Relaxed crystal structures

ZrRu (Pm-3m), relaxed in r2SCAN+rVV10:
{"group": "Pm-3m", "cell": {"a": 3.25}, "sites": [["Zr", "1a", 0, 0, 0], ["Ru", "1b", 0.5, 0.5, 0.5]]}

LuRu (Pm-3m), relaxed in r2SCAN+rVV10:
{"group": "Pm-3m", "cell": {"a": 3.297}, "sites": [["Lu", "1a", 0, 0, 0], ["Ru", "1b", 0.5, 0.5, 0.5]]}

RuSi (Pm-3m), relaxed in r2SCAN+rVV10:
{"group": "Pm-3m", "cell": {"a": 2.908}, "sites": [["Si", "1a", 0, 0, 0], ["Ru", "1b", 0.5, 0.5, 0.5]]}

ThRu (Pm-3m), relaxed in r2SCAN+rVV10:
{"group": "Pm-3m", "cell": {"a": 3.534}, "sites": [["Th", "1a", 0, 0, 0], ["Ru", "1b", 0.5, 0.5, 0.5]]}

Y5Th3Ru8 (Pm-3m), relaxed in r2SCAN+rVV10:
{"group": "Pm-3m", "cell": {"a": 6.87}, "sites": [["Y", "1a", 0, 0, 0], ["Y", "1b", 0.5, 0.5, 0.5], ["Y", "3d", 0.5, 0, 0], ["Th", "3c", 0, 0.5, 0.5], ["Ru", "8g", 0.2529, 0.2529, 0.2529]]}

Y3Th5Ru8 (Pm-3m), relaxed in r2SCAN+rVV10:
{"group": "Pm-3m", "cell": {"a": 6.96}, "sites": [["Th", "1a", 0, 0, 0], ["Th", "1b", 0.5, 0.5, 0.5], ["Th", "3d", 0.5, 0, 0], ["Y", "3c", 0, 0.5, 0.5], ["Ru", "8g", 0.2484, 0.2484, 0.2484]]}

YThRu2 (Pm-3m), relaxed in r2SCAN+rVV10:
{"group": "Pm-3m", "cell": {"a": 6.925}, "sites": [["Th", "1a", 0, 0, 0], ["Y", "1b", 0.5, 0.5, 0.5], ["Th", "3d", 0.5, 0, 0], ["Y", "3c", 0, 0.5, 0.5], ["Ru", "8g", 0.2452, 0.2452, 0.2452]]}

LaThRu2 (Pm-3m), relaxed in r2SCAN+rVV10:
{"group": "Pm-3m", "cell": {"a": 7.081}, "sites": [["Th", "1a", 0, 0, 0], ["La", "1b", 0.5, 0.5, 0.5], ["Th", "3d", 0.5, 0, 0], ["La", "3c", 0, 0.5, 0.5], ["Ru", "8g", 0.2354, 0.2354, 0.2354]]}
